Relaxed point defects in I2Zn5O12 (R3)

Each is one defect in a periodic cell, named by the atoms that it adds and removes. Nearby atoms may have rearranged, and its site needn't be the most stable one. Unless it was free, the lattice is the bulk crystal's, which may come from another functional.

I in place of one O atom (I9O47Zn20, charge +3), loosely relaxed in r2SCAN:
76
Lattice="-10.2631 0 0 -5.1315 -8.8881 0 -5.1315 -2.9627 8.8911" pbc="T T T"
I -10.149 -0.251 0.003
I -10.207 -8.824 0.075
I -12.693 -4.294 0.081
I -7.807 -4.378 0.237
Zn -5.097 -2.976 0.535
Zn -12.828 -7.364 0.604
O -6.15 -7.356 0.75
O -13.726 -5.655 0.971
O -8.624 -8.89 1.07
O -11.189 -4.458 1.126
O -3.201 -2.967 1.122
O -11.104 -1.319 1.142
O -5.882 -1.276 1.117
O -13.885 -8.959 1.214
O -10.975 -7.495 1.165
O -8.669 -5.741 1.204
O -8.502 -2.964 1.173
O -6.196 -4.459 1.256
Zn -7.811 -7.371 2.079
Zn -10.299 -2.936 2.088
Zn -7.545 -1.438 2.106
Zn -2.679 -1.472 2.334
Zn -10.38 -5.952 2.35
Zn -5.077 -5.771 2.361
O -14.681 -7.484 3.3
O -6.837 -8.783 3.402
O -7.028 -5.95 3.405
O -12.08 -5.844 3.416
O -4.116 -4.334 3.373
O -11.899 -8.927 3.471
O -9.397 -7.526 3.541
O -9.415 -4.385 3.479
O -11.905 -3.054 3.523
O -7.002 -3.034 3.483
O -9.531 -1.438 3.492
O -4.338 -1.403 3.461
I -15.469 -8.813 4.32
I -10.263 -8.936 4.408
I -12.835 -4.455 4.38
I -7.766 -4.514 4.352
Zn -12.864 -7.373 4.507
Zn -5.144 -3.056 4.576
Zn -12.905 -10.411 4.888
Zn -7.731 -7.425 5.079
Zn -10.322 -2.957 5.094
O -6.236 -4.544 5.447
O -11.018 -10.299 5.482
O -13.936 -8.831 5.453
O -13.587 -5.768 5.512
O -16.179 -10.085 5.579
O -11.088 -7.696 5.59
O -16.129 -7.562 5.573
O -8.528 -5.734 5.592
O -13.599 -3.197 5.557
O -8.448 -3.224 5.622
O -8.805 -8.963 5.695
O -11.389 -4.497 5.673
Zn -17.911 -10.525 6.401
Zn -10.339 -6.037 6.418
Zn -15.346 -5.926 6.56
Zn -15.394 -8.9 7.408
Zn -12.664 -4.486 7.402
Zn -7.773 -4.403 7.356
Zn -9.609 -8.876 7.564
O -6.414 -3.034 7.689
O -14.591 -10.6 7.802
O -14.293 -7.342 7.83
O -6.742 -6.036 7.829
O -19.442 -10.749 7.947
I -11.977 -9.621 7.886
O -17.302 -8.732 7.891
O -9.175 -7.066 7.902
O -14.547 -4.539 7.883
O -9.627 -4.364 7.919
O -11.895 -6.178 8.003
O -11.844 -2.797 7.963

I in place of one O atom (I9O47Zn20, charge +5), loosely relaxed in r2SCAN:
76
Lattice="-10.2631 0 0 -5.1315 -8.8881 0 -5.1315 -2.9627 8.8911" pbc="T T T"
I -12.816 -4.43 0.04
I -10.165 -0.115 0.01
O -8.544 -8.799 0.86
O -11.062 -7.535 1.03
O -6.076 -7.541 0.989
O -13.721 -5.732 1.018
O -11.204 -4.613 0.978
O -3.177 -2.965 1.01
O -8.374 -2.943 1.017
O -11.013 -1.396 1.04
O -13.788 -8.961 1.059
O -5.987 -4.327 1.094
O -5.981 -1.32 1.096
O -8.447 -6.263 1.238
Zn -10.212 -3.086 1.724
Zn -12.904 -7.344 1.794
Zn -4.978 -2.872 1.84
Zn -7.689 -1.473 2.202
Zn -10.328 -5.989 2.258
Zn -5.128 -5.764 2.252
Zn -2.417 -1.544 2.281
Zn -7.736 -7.374 2.829
O -14.571 -7.481 3.248
O -9.271 -4.425 3.223
O -6.719 -8.915 3.317
O -12.131 -5.962 3.331
O -4.159 -4.245 3.337
O -11.821 -3.126 3.299
O -4.302 -1.377 3.262
O -9.564 -7.5 3.419
O -6.82 -5.775 3.371
O -9.436 -1.41 3.45
O -11.91 -8.894 3.494
O -6.871 -3.003 3.496
I -12.79 -4.437 4.237
I -10.215 -8.947 4.327
I -15.399 -8.804 4.286
I -7.741 -4.48 4.302
Zn -12.758 -7.321 4.909
Zn -10.348 -2.902 4.862
Zn -12.84 -10.387 5.022
Zn -5.094 -3.121 4.956
O -16.081 -7.485 5.427
O -8.568 -5.757 5.432
O -13.616 -5.647 5.447
O -11.317 -4.516 5.418
O -13.453 -3.099 5.44
O -10.939 -10.257 5.515
O -16.128 -10.057 5.527
O -8.729 -8.981 5.508
O -13.903 -8.814 5.493
O -8.514 -3.21 5.508
O -6.317 -4.509 5.586
O -10.971 -7.746 5.689
Zn -7.669 -7.391 5.986
Zn -17.911 -10.384 6.528
Zn -10.276 -5.892 6.518
Zn -15.356 -5.918 6.575
Zn -12.875 -4.396 7.131
Zn -10.085 -8.907 7.242
Zn -15.381 -8.731 7.323
Zn -7.762 -4.482 7.311
O -17.312 -8.728 7.699
O -14.302 -7.194 7.737
O -6.876 -6.178 7.706
O -11.864 -5.917 7.75
O -14.718 -4.333 7.717
O -11.877 -2.841 7.743
O -14.622 -10.531 7.804
O -9.195 -7.269 7.755
O -9.639 -4.283 7.811
O -9.457 -10.593 7.864
O -6.689 -2.939 7.852
I -12.864 -10.293 8.77
I -12.668 -7.14 8.843
I -10.453 -3.005 8.867

I in place of one O atom (I9O47Zn20, charge +7), loosely relaxed in r2SCAN:
76
Lattice="-10.2631 0 0 -5.1315 -8.8881 0 -5.1315 -2.9627 8.8911" pbc="T T T"
I -10.145 -0.153 0.017
I -12.803 -4.415 0.054
I -7.696 -4.117 0.114
O -8.463 -8.5 0.928
O -6.074 -7.492 0.91
O -8.327 -5.864 0.903
O -11.015 -7.481 1.021
O -13.762 -5.707 1.024
O -11.2 -4.582 1.012
O -6.097 -4.477 0.955
O -3.194 -2.956 1.034
O -13.773 -8.949 1.059
O -8.502 -2.88 1.118
O -11.056 -1.362 1.059
O -5.989 -1.316 1.102
Zn -12.892 -7.31 1.724
Zn -5.015 -2.92 1.79
Zn -10.329 -3.027 1.925
Zn -10.374 -5.957 2.328
Zn -7.675 -1.388 2.266
Zn -5.09 -5.836 2.356
Zn -2.455 -1.55 2.351
Zn -7.725 -7.424 2.67
O -9.28 -4.469 3.213
O -4.303 -1.341 3.235
O -14.572 -7.509 3.263
O -12.165 -5.955 3.345
O -6.86 -5.833 3.314
O -4.186 -4.249 3.338
O -6.719 -8.914 3.35
O -9.516 -7.45 3.413
O -11.839 -3.117 3.381
O -6.85 -3.055 3.403
O -9.45 -1.433 3.449
O -11.891 -8.834 3.476
I -10.193 -8.911 4.315
I -15.4 -8.828 4.296
I -12.82 -4.456 4.271
I -7.74 -4.508 4.267
Zn -12.753 -7.356 4.895
Zn -5.106 -3.086 4.897
Zn -12.827 -10.394 5.011
Zn -10.36 -2.933 4.991
O -10.937 -10.24 5.472
O -8.72 -8.98 5.511
O -13.9 -8.844 5.489
O -16.05 -7.519 5.505
O -13.634 -5.689 5.463
O -8.548 -5.735 5.471
O -11.347 -4.552 5.483
O -6.301 -4.508 5.521
O -8.49 -3.215 5.462
O -13.484 -3.135 5.472
O -16.137 -10.069 5.556
O -10.952 -7.736 5.687
Zn -7.665 -7.394 5.97
Zn -17.929 -10.402 6.524
Zn -15.38 -5.875 6.487
Zn -10.294 -5.941 6.539
Zn -12.841 -4.412 7.156
Zn -10.024 -8.909 7.251
Zn -15.44 -8.797 7.287
Zn -7.77 -4.54 7.253
O -17.333 -8.748 7.745
O -14.121 -7.379 7.737
O -6.825 -6.186 7.721
O -9.468 -10.655 7.818
O -14.557 -10.548 7.751
O -9.179 -7.245 7.76
O -11.929 -6.015 7.826
O -14.695 -4.418 7.764
O -6.708 -2.977 7.808
O -11.844 -2.84 7.755
O -9.598 -4.287 7.891
I -12.754 -10.285 8.566
I -10.427 -2.984 8.89

I in place of one O atom (I9O47Zn20, charge -1), loosely relaxed in r2SCAN:
76
Lattice="-10.2631 0 0 -5.1315 -8.8881 0 -5.1315 -2.9627 8.8911" pbc="T T T"
I -12.755 -4.483 0.044
I -15.369 -8.889 0.055
Zn -5.125 -2.985 0.331
O -6.241 -4.603 0.949
O -8.472 -3.044 0.928
O -8.629 -8.956 0.977
O -10.929 -7.476 1.041
O -5.882 -7.514 1.017
O -8.666 -5.762 0.981
O -3.177 -3.035 1.019
O -11.064 -1.349 1.033
O -5.925 -1.283 0.992
O -13.776 -8.89 1.052
O -11.217 -4.58 1.073
O -13.673 -5.714 1.153
Zn -7.786 -7.385 1.764
Zn -12.755 -7.336 1.836
Zn -10.232 -3.002 1.849
Zn -7.638 -1.38 2.11
Zn -5.309 -6.104 2.287
Zn -2.53 -1.491 2.256
Zn -10.255 -5.937 2.354
I -5.057 -3.605 3.145
O -6.824 -2.773 3.145
O -7.072 -6.304 3.258
O -9.438 -1.44 3.343
O -4.229 -1.181 3.336
O -6.68 -8.91 3.367
O -11.858 -8.752 3.389
O -14.477 -7.519 3.361
O -11.997 -6.009 3.427
O -9.45 -4.347 3.373
O -11.779 -2.998 3.372
O -9.424 -7.458 3.459
I -15.341 -8.921 4.293
I -10.248 -8.878 4.345
I -7.756 -4.529 4.317
I -12.775 -4.421 4.272
Zn -7.653 -7.476 4.819
Zn -12.822 -7.373 4.884
Zn -10.23 -2.948 4.859
O -16.106 -10.151 5.537
O -11.039 -10.197 5.481
O -13.861 -8.941 5.47
O -16.061 -7.638 5.5
O -8.525 -5.785 5.514
O -11.325 -4.486 5.484
O -8.799 -8.883 5.616
O -10.996 -7.643 5.609
O -13.587 -5.688 5.559
O -8.419 -3.165 5.569
O -13.416 -3.088 5.627
O -6.236 -4.621 5.798
Zn -5.097 -3.041 5.961
Zn -10.288 -5.95 6.354
Zn -12.849 -10.389 6.533
Zn -17.925 -10.339 6.579
Zn -15.361 -5.994 6.575
Zn -15.437 -8.929 7.325
Zn -12.767 -4.426 7.316
Zn -10.306 -8.854 7.43
Zn -7.647 -4.504 7.364
O -12.229 -8.824 7.738
O -14.394 -7.332 7.697
O -14.499 -10.569 7.773
O -9.442 -10.573 7.781
O -17.309 -8.857 7.846
O -6.812 -6.238 7.786
O -11.924 -6.133 7.806
O -9.564 -4.407 7.832
O -14.66 -4.271 7.794
O -6.588 -2.873 7.769
O -11.728 -2.834 7.767
O -9.261 -7.276 7.922
I -12.929 -7.452 8.836
I -15.354 -11.8 8.873

I in place of one O atom (I9O47Zn20, charge -3), loosely relaxed in r2SCAN:
76
Lattice="-10.2631 0 0 -5.1315 -8.8881 0 -5.1315 -2.9627 8.8911" pbc="T T T"
I -12.706 -4.443 0.006
I -15.372 -8.891 0.083
Zn -5.126 -2.98 0.335
O -6.2 -4.647 0.939
O -8.443 -3.12 0.931
O -8.705 -8.953 0.964
O -8.601 -5.849 0.992
O -11.169 -4.526 1.041
O -3.161 -2.99 0.976
O -5.989 -1.278 0.973
O -13.816 -8.886 1.119
O -11.001 -7.473 1.052
O -5.871 -7.516 1.07
O -13.608 -5.649 1.092
O -11.066 -1.323 1.084
Zn -7.756 -7.501 1.887
Zn -12.81 -7.285 1.929
Zn -10.184 -2.981 1.906
Zn -7.662 -1.399 2.173
Zn -5.267 -6.07 2.309
Zn -10.226 -5.95 2.27
Zn -2.605 -1.515 2.283
O -6.75 -2.796 3.101
I -5.002 -3.615 3.16
O -7.06 -8.893 3.334
O -14.227 -7.096 3.325
O -7.067 -6.245 3.309
O -9.325 -1.762 3.314
O -4.372 -1.192 3.328
O -11.912 -8.745 3.408
O -9.41 -4.474 3.396
O -11.796 -3.019 3.36
O -9.477 -7.457 3.486
O -11.845 -5.923 3.47
I -15.378 -8.927 4.107
I -7.731 -4.58 4.307
I -12.719 -4.434 4.288
I -10.317 -8.87 4.362
Zn -7.672 -7.551 4.832
Zn -10.153 -2.92 4.846
Zn -12.914 -7.368 4.891
O -16.162 -10.145 5.428
O -13.9 -8.982 5.444
O -11.086 -10.205 5.498
O -16.071 -7.625 5.468
O -8.482 -5.828 5.532
O -11.283 -4.419 5.526
O -11.058 -7.625 5.612
O -13.422 -3.063 5.625
O -8.882 -8.901 5.658
O -13.508 -5.658 5.679
O -8.403 -3.222 5.664
O -6.186 -4.616 5.803
Zn -5.085 -3.028 5.981
Zn -10.278 -5.941 6.324
Zn -12.885 -10.381 6.499
Zn -17.903 -10.331 6.542
Zn -15.348 -6.029 6.524
Zn -15.418 -8.914 7.094
Zn -12.767 -4.469 7.331
Zn -7.675 -4.465 7.339
Zn -10.267 -8.842 7.446
O -12.198 -8.864 7.736
O -14.364 -7.369 7.695
O -14.569 -10.56 7.752
O -9.441 -10.573 7.81
O -17.27 -8.805 7.785
O -11.891 -6.169 7.831
O -6.779 -6.174 7.773
O -9.61 -4.404 7.837
O -14.653 -4.272 7.837
O -6.59 -2.867 7.805
O -11.79 -2.827 7.773
O -9.234 -7.237 7.889
I -12.908 -7.509 8.841
I -15.411 -11.783 8.868

I in place of one O atom (I9O47Zn20, charge +2, atomic moments summing to 0.8 μB), loosely relaxed in r2SCAN:
76
Lattice="-10.2631 0 0 -5.1315 -8.8881 0 -5.1315 -2.9627 8.8911" pbc="T T T"
I -15.371 -8.885 0.041
I -12.771 -4.524 0.08
Zn -5.223 -2.943 0.076
O -8.681 -9.068 0.907
O -6.224 -4.679 0.942
O -6.041 -1.293 0.947
O -13.82 -8.899 1.05
O -10.944 -7.469 1.046
O -5.954 -7.52 0.993
O -8.667 -5.812 1.04
O -8.46 -3.086 1.038
O -11.126 -1.332 1.004
O -11.237 -4.622 1.109
O -13.683 -5.782 1.167
O -3.245 -3.127 1.193
Zn -7.83 -7.471 1.654
Zn -10.291 -2.999 1.761
Zn -12.738 -7.381 1.91
Zn -5.234 -6.147 2.191
Zn -7.698 -1.438 2.151
Zn -10.23 -5.959 2.386
Zn -2.426 -1.447 2.369
I -5.077 -3.448 2.741
O -11.794 -8.838 3.342
O -6.929 -3.123 3.335
O -11.667 -2.977 3.344
O -9.436 -1.396 3.339
O -6.666 -8.746 3.359
O -14.451 -7.464 3.356
O -9.305 -7.534 3.425
O -6.995 -5.934 3.384
O -4.166 -1.298 3.394
O -11.935 -6.035 3.472
O -9.274 -4.423 3.482
I -12.759 -4.396 4.246
I -15.304 -8.857 4.302
I -10.227 -8.913 4.352
I -7.691 -4.553 4.448
Zn -7.633 -7.522 4.832
Zn -10.185 -2.899 4.82
Zn -12.803 -7.316 4.962
O -11.067 -10.207 5.441
O -6.089 -4.555 5.424
O -16.094 -10.1 5.501
O -13.828 -8.902 5.471
O -16.04 -7.579 5.512
O -11.326 -4.423 5.486
O -13.443 -3.04 5.521
O -8.804 -8.909 5.628
O -10.956 -7.635 5.586
O -8.374 -5.825 5.621
O -13.604 -5.631 5.558
O -8.353 -3.191 5.559
Zn -5.062 -2.97 5.997
Zn -10.241 -5.896 6.15
Zn -12.857 -10.379 6.56
Zn -17.914 -10.339 6.556
Zn -15.402 -5.962 6.599
Zn -15.449 -8.932 7.325
Zn -12.786 -4.453 7.273
Zn -10.322 -8.827 7.443
O -14.696 -4.283 7.747
O -6.58 -2.912 7.694
O -11.81 -2.816 7.743
O -14.539 -10.593 7.755
O -9.476 -10.569 7.765
O -17.322 -8.82 7.827
O -12.256 -8.831 7.755
O -14.456 -7.328 7.779
O -12.008 -6.187 7.811
O -9.662 -4.402 7.769
Zn -7.734 -4.445 7.844
O -6.84 -6.152 7.915
O -9.249 -7.274 7.956
I -15.451 -11.79 8.857
I -12.97 -7.483 8.868

I in place of one O atom (I9O47Zn20, charge +4, atomic moments summing to 0.8 μB), loosely relaxed in r2SCAN:
76
Lattice="-10.2631 0 0 -5.1315 -8.8881 0 -5.1315 -2.9627 8.8911" pbc="T T T"
I -10.142 -8.831 0.104
I -12.641 -4.256 0.083
I -10.082 -0.2 0.119
I -7.805 -4.384 0.158
Zn -5.069 -2.992 0.487
Zn -12.73 -7.35 0.607
O -6.037 -7.451 0.739
O -13.714 -5.657 0.932
O -8.581 -8.931 1.139
O -8.609 -5.802 1.105
O -6.136 -4.564 1.106
O -11.151 -4.448 1.139
O -3.177 -2.97 1.146
O -11.107 -1.295 1.141
O -5.795 -1.302 1.142
O -10.905 -7.507 1.202
O -8.473 -3.002 1.154
O -13.79 -8.964 1.27
Zn -7.717 -7.38 2.009
Zn -7.463 -1.489 2.04
Zn -10.293 -2.916 2.073
Zn -10.341 -5.954 2.345
Zn -5.065 -5.777 2.354
Zn -2.735 -1.507 2.419
O -14.736 -7.499 3.281
O -6.915 -8.801 3.439
O -7.028 -5.934 3.367
O -12.088 -5.84 3.407
O -9.413 -4.414 3.406
O -4.14 -4.327 3.369
O -11.918 -8.946 3.505
O -11.931 -3.04 3.541
O -6.987 -3.045 3.45
O -9.626 -1.444 3.489
O -9.423 -7.528 3.596
O -4.432 -1.424 3.606
I -15.536 -8.797 4.328
I -7.793 -4.532 4.319
I -12.854 -4.456 4.379
I -10.306 -8.875 4.476
Zn -12.934 -7.356 4.473
Zn -5.176 -3.082 4.593
Zn -13.034 -10.414 4.698
Zn -7.782 -7.446 5.128
Zn -10.372 -2.939 5.118
O -13.982 -8.827 5.425
O -13.623 -5.767 5.498
O -6.283 -4.524 5.47
O -11.205 -10.304 5.598
O -16.211 -10.065 5.632
O -11.185 -7.69 5.649
O -16.176 -7.525 5.556
O -8.555 -5.733 5.574
O -13.638 -3.203 5.578
O -8.486 -3.215 5.561
O -11.413 -4.487 5.67
O -8.904 -8.954 5.792
Zn -17.959 -10.508 6.392
Zn -10.367 -6.017 6.431
Zn -15.347 -5.915 6.561
Zn -7.754 -4.398 7.28
Zn -15.358 -8.946 7.385
Zn -12.691 -4.414 7.397
I -11.863 -9.868 7.571
O -6.391 -2.921 7.657
Zn -9.558 -8.849 7.823
O -14.33 -7.324 7.791
O -6.71 -5.978 7.847
O -14.489 -10.597 7.863
O -17.256 -8.696 7.897
O -9.127 -7.017 7.881
O -14.575 -4.484 7.923
O -9.58 -4.352 7.916
O -19.366 -10.755 7.989
O -11.889 -6.101 7.972
O -11.777 -2.778 7.983

I in place of one O atom (I9O47Zn20, charge +6, atomic moments summing to 0.9 μB), loosely relaxed in r2SCAN:
76
Lattice="-10.2631 0 0 -5.1315 -8.8881 0 -5.1315 -2.9627 8.8911" pbc="T T T"
I -12.811 -4.429 0.045
I -7.607 -4.136 0.013
I -10.161 -0.132 0.013
O -8.516 -8.716 0.888
O -11.038 -7.528 1.023
O -6.08 -7.529 0.964
O -13.738 -5.727 1.02
O -11.206 -4.599 0.995
O -3.182 -2.966 1.022
O -11.027 -1.385 1.05
O -13.781 -8.958 1.052
O -8.416 -6.163 1.13
O -6.04 -4.387 1.06
O -8.426 -2.903 1.059
O -5.983 -1.333 1.097
Zn -12.893 -7.335 1.763
Zn -10.265 -3.062 1.831
Zn -4.983 -2.893 1.827
Zn -7.681 -1.429 2.237
Zn -10.333 -5.981 2.261
Zn -5.104 -5.805 2.297
Zn -2.433 -1.526 2.299
Zn -7.736 -7.381 2.739
O -14.568 -7.492 3.248
O -9.267 -4.448 3.212
O -4.299 -1.356 3.248
O -6.722 -8.901 3.338
O -12.142 -5.956 3.328
O -4.176 -4.243 3.335
O -11.828 -3.111 3.33
O -9.541 -7.473 3.421
O -6.823 -5.802 3.362
O -11.902 -8.863 3.485
O -6.857 -3.022 3.457
O -9.443 -1.416 3.453
I -12.8 -4.442 4.241
I -10.202 -8.929 4.32
I -15.4 -8.807 4.289
I -7.735 -4.491 4.285
Zn -12.747 -7.33 4.891
Zn -5.099 -3.104 4.936
Zn -10.353 -2.91 4.924
Zn -12.835 -10.383 5.026
O -13.625 -5.663 5.447
O -11.329 -4.53 5.435
O -13.463 -3.112 5.448
O -10.938 -10.248 5.492
O -16.131 -10.053 5.544
O -8.727 -8.981 5.514
O -13.901 -8.816 5.494
O -16.065 -7.491 5.462
O -8.554 -5.742 5.455
O -8.502 -3.21 5.484
O -6.309 -4.503 5.566
O -10.962 -7.74 5.691
Zn -7.668 -7.394 5.973
Zn -17.922 -10.39 6.536
Zn -15.369 -5.903 6.542
Zn -10.279 -5.909 6.52
Zn -12.865 -4.383 7.123
Zn -10.065 -8.909 7.241
Zn -15.408 -8.784 7.29
Zn -7.761 -4.507 7.281
O -17.322 -8.738 7.716
O -6.851 -6.184 7.711
O -14.711 -4.367 7.729
O -11.85 -2.842 7.743
O -14.584 -10.552 7.776
O -9.465 -10.62 7.844
O -14.289 -7.251 7.773
O -9.192 -7.261 7.763
O -11.901 -5.942 7.771
O -9.621 -4.301 7.84
O -6.701 -2.951 7.838
I -12.826 -10.287 8.698
I -10.431 -3.011 8.878

I in place of one Zn atom (I9O48Zn19, charge +5), loosely relaxed in r2SCAN:
76
Lattice="-10.2631 0 0 -5.1315 -8.8881 0 -5.1315 -2.9627 8.8911" pbc="T T T"
I -10.259 -0.003 -0.001
I -10.339 -8.811 0.062
I -7.722 -4.553 0.06
I -12.723 -4.415 0.058
O -8.73 -9.086 0.965
O -13.806 -9.048 1.009
O -5.784 -7.433 1.003
O -13.763 -5.678 0.959
O -6.121 -4.556 1.024
O -8.295 -3.019 0.955
O -3.258 -3.028 1.025
O -11.19 -1.297 1.007
O -6.014 -1.309 1.023
O -11.033 -7.439 1.082
O -8.56 -5.838 1.084
O -11.192 -4.505 1.083
Zn -7.663 -7.536 1.506
Zn -12.95 -7.37 1.513
Zn -10.169 -2.882 1.503
Zn -5.133 -2.963 1.699
Zn -5.182 -5.938 2.34
Zn -2.52 -1.524 2.343
Zn -7.681 -1.427 2.339
Zn -10.26 -5.927 2.354
O -6.747 -8.768 3.314
O -9.34 -7.569 3.342
O -14.476 -7.537 3.317
O -12.141 -5.897 3.344
O -9.294 -4.31 3.337
O -9.549 -1.468 3.314
O -11.805 -8.764 3.448
O -4.275 -4.347 3.392
O -6.756 -3.007 3.388
O -4.354 -1.535 3.389
O -7.02 -5.846 3.451
O -11.949 -3.16 3.45
I -10.157 -8.954 4.28
I -15.387 -8.889 4.271
I -12.931 -4.497 4.283
I -7.689 -4.325 4.279
Zn -12.843 -7.452 4.737
Zn -7.643 -7.4 4.737
Zn -10.287 -2.922 4.729
Zn -5.13 -2.965 5.047
O -16.182 -10.14 5.475
O -13.906 -8.953 5.472
O -8.741 -8.889 5.507
O -16.076 -7.574 5.475
O -13.578 -5.756 5.513
O -8.454 -3.131 5.508
O -10.982 -10.059 5.587
O -10.963 -7.357 5.56
O -8.67 -5.82 5.552
O -11.148 -4.597 5.556
O -6.321 -4.485 5.59
O -13.48 -3.23 5.591
Zn -12.866 -10.351 6.547
Zn -17.919 -10.343 6.543
Zn -15.386 -5.97 6.547
I -10.259 -5.923 6.612
Zn -15.395 -8.888 7.324
Zn -10.262 -9.032 7.539
Zn -12.948 -4.363 7.533
Zn -7.567 -4.38 7.534
O -9.413 -7.24 7.696
O -11.814 -5.991 7.703
O -9.541 -4.535 7.696
O -14.556 -10.606 7.821
O -9.308 -10.645 7.8
O -12.153 -8.759 7.766
O -17.303 -8.75 7.812
O -14.313 -7.308 7.81
O -6.857 -6.152 7.768
O -14.821 -4.395 7.8
O -11.763 -2.863 7.765
O -6.653 -2.743 7.803

I in place of one Zn atom (I9O48Zn19, charge +3), loosely relaxed in r2SCAN:
76
Lattice="-10.2631 0 0 -5.1315 -8.8881 0 -5.1315 -2.9627 8.8911" pbc="T T T"
Zn -5.128 -2.966 0.562
O -13.807 -9.033 0.937
O -5.809 -7.436 0.936
O -11.184 -1.311 0.93
O -8.698 -9.006 1.029
O -11.008 -7.437 1.007
O -8.586 -5.812 1.004
O -13.715 -5.745 1.022
O -6.129 -4.625 1.006
O -11.2 -4.534 1.003
O -8.383 -3.021 1.015
O -3.192 -2.992 1.001
O -6.074 -1.276 1.005
Zn -12.88 -7.43 1.722
Zn -7.661 -7.437 1.729
Zn -10.26 -2.914 1.722
Zn -10.262 -5.926 2.226
Zn -5.161 -5.849 2.412
Zn -7.61 -1.497 2.434
Zn -2.612 -1.541 2.407
O -6.765 -8.788 3.286
O -11.91 -8.71 3.32
O -14.495 -7.522 3.29
O -9.392 -7.546 3.298
O -7.025 -5.962 3.324
O -12.105 -5.871 3.291
O -9.29 -4.355 3.291
O -11.85 -3.105 3.316
O -9.529 -1.465 3.288
O -4.178 -4.205 3.41
O -6.684 -3.161 3.417
O -4.526 -1.516 3.416
I -15.397 -8.889 4.243
I -12.642 -4.463 4.348
I -10.34 -8.717 4.354
I -7.806 -4.597 4.353
I -5.128 -2.963 4.673
Zn -12.94 -7.394 4.93
Zn -10.196 -2.878 4.932
Zn -7.658 -7.507 4.957
O -16.22 -10.117 5.44
O -11.209 -10.084 5.376
O -13.924 -8.991 5.442
O -16.046 -7.566 5.447
O -13.587 -5.637 5.444
O -6.196 -4.667 5.384
O -8.352 -3.188 5.448
O -13.387 -3.025 5.374
O -8.854 -8.95 5.454
O -11.056 -7.447 5.465
O -8.557 -5.845 5.464
O -11.185 -4.482 5.458
Zn -10.274 -5.922 6.545
Zn -17.979 -10.377 6.666
Zn -12.826 -10.392 6.653
Zn -15.37 -5.899 6.659
Zn -15.399 -8.887 7.278
O -9.451 -10.562 7.707
O -17.293 -8.791 7.747
O -12.162 -8.771 7.737
O -14.358 -7.299 7.744
O -6.85 -6.152 7.735
O -14.687 -4.303 7.702
O -11.774 -2.866 7.741
O -6.652 -2.897 7.701
O -14.537 -10.578 7.751
O -9.254 -7.253 7.889
O -11.92 -6.133 7.89
O -9.612 -4.391 7.895
Zn -10.272 -8.888 8.241
Zn -7.687 -4.452 8.238
Zn -12.832 -4.438 8.298
I -5.135 -2.96 8.802
I -15.42 -11.774 8.872
I -12.882 -7.47 8.867
I -17.88 -7.424 8.87

I in place of one Zn atom (I9O48Zn19, charge +4, atomic moments summing to 0.9 μB), loosely relaxed in r2SCAN:
76
Lattice="-10.2631 0 0 -5.1315 -8.8881 0 -5.1315 -2.9627 8.8911" pbc="T T T"
I -10.313 -8.83 0.048
I -7.719 -4.522 0.047
I -12.748 -4.429 0.046
I -10.261 -0.004 0.003
O -13.806 -9.051 1.012
O -8.716 -9.059 0.996
O -5.783 -7.434 1.009
O -13.746 -5.704 0.988
O -6.115 -4.544 1.011
O -8.323 -3.021 0.988
O -3.266 -3.03 1.016
O -11.192 -1.297 1.012
O -6.005 -1.321 1.009
O -11.012 -7.455 1.073
O -8.558 -5.812 1.076
O -11.211 -4.517 1.075
Zn -7.664 -7.498 1.525
Zn -12.918 -7.39 1.528
Zn -10.199 -2.898 1.518
Zn -5.129 -2.963 1.726
Zn -10.259 -5.927 2.342
Zn -5.165 -5.923 2.336
Zn -2.545 -1.516 2.343
Zn -7.676 -1.449 2.337
O -6.745 -8.769 3.317
O -14.481 -7.54 3.32
O -12.13 -5.89 3.346
O -9.295 -4.324 3.344
O -9.55 -1.461 3.319
O -11.831 -8.789 3.416
O -9.355 -7.557 3.352
O -6.988 -5.854 3.419
O -4.25 -4.338 3.39
O -11.957 -3.128 3.416
O -6.761 -3.033 3.384
O -4.374 -1.514 3.389
I -15.391 -8.887 4.28
I -10.193 -8.935 4.293
I -12.899 -4.477 4.293
I -7.688 -4.361 4.289
Zn -12.856 -7.439 4.714
Zn -7.65 -7.412 4.719
Zn -10.274 -2.921 4.712
Zn -5.128 -2.963 5.031
O -16.178 -10.144 5.478
O -13.909 -8.943 5.477
O -8.754 -8.894 5.504
O -16.084 -7.576 5.479
O -10.987 -7.466 5.516
O -8.569 -5.781 5.516
O -13.579 -5.742 5.507
O -11.227 -4.531 5.51
O -8.442 -3.135 5.501
O -10.999 -10.087 5.575
O -6.29 -4.484 5.576
O -13.492 -3.202 5.577
Zn -12.864 -10.356 6.543
Zn -17.925 -10.34 6.542
Zn -15.381 -5.967 6.542
I -10.261 -5.924 6.625
Zn -15.393 -8.89 7.343
Zn -12.943 -4.352 7.544
Zn -7.557 -4.39 7.54
Zn -10.277 -9.036 7.553
O -9.346 -7.29 7.739
O -11.894 -6.027 7.745
O -9.529 -4.451 7.738
O -14.538 -10.597 7.825
O -9.313 -10.643 7.806
O -17.298 -8.769 7.817
O -12.163 -8.755 7.766
O -14.332 -7.3 7.816
O -6.856 -6.161 7.77
O -14.816 -4.39 7.803
O -11.752 -2.861 7.762
O -6.649 -2.749 7.804
